Relaxed surfaces of WSiY (P4/nmm)

Miller indices refer to the conventional cell with roughly a = 4.1 Å, c = 6.9 Å. A slab's termination, or an adsorbate's site, needn't be the most stable one. Unless it was free, the lattice is the bulk crystal's, which may come from another functional.

A (001) slab (4 Si, 4 W and 4 Y atoms, net moment 1 μB), relaxed in r2SCAN:
12
Lattice="3.8921 0 0 0 3.8921 0 0 0 28.4425" pbc="T T F"
Y 2.919 2.919 7.714
Si 0.973 0.973 8.639
W 2.919 0.973 10.37
W 0.973 2.919 10.37
Si 2.919 2.919 12.14
Y 0.973 0.973 13.102
Y 2.919 2.919 15.34
Si 0.973 0.973 16.303
W 2.919 0.973 18.072
W 0.973 2.919 18.072
Si 2.919 2.919 19.804
Y 0.973 0.973 20.728
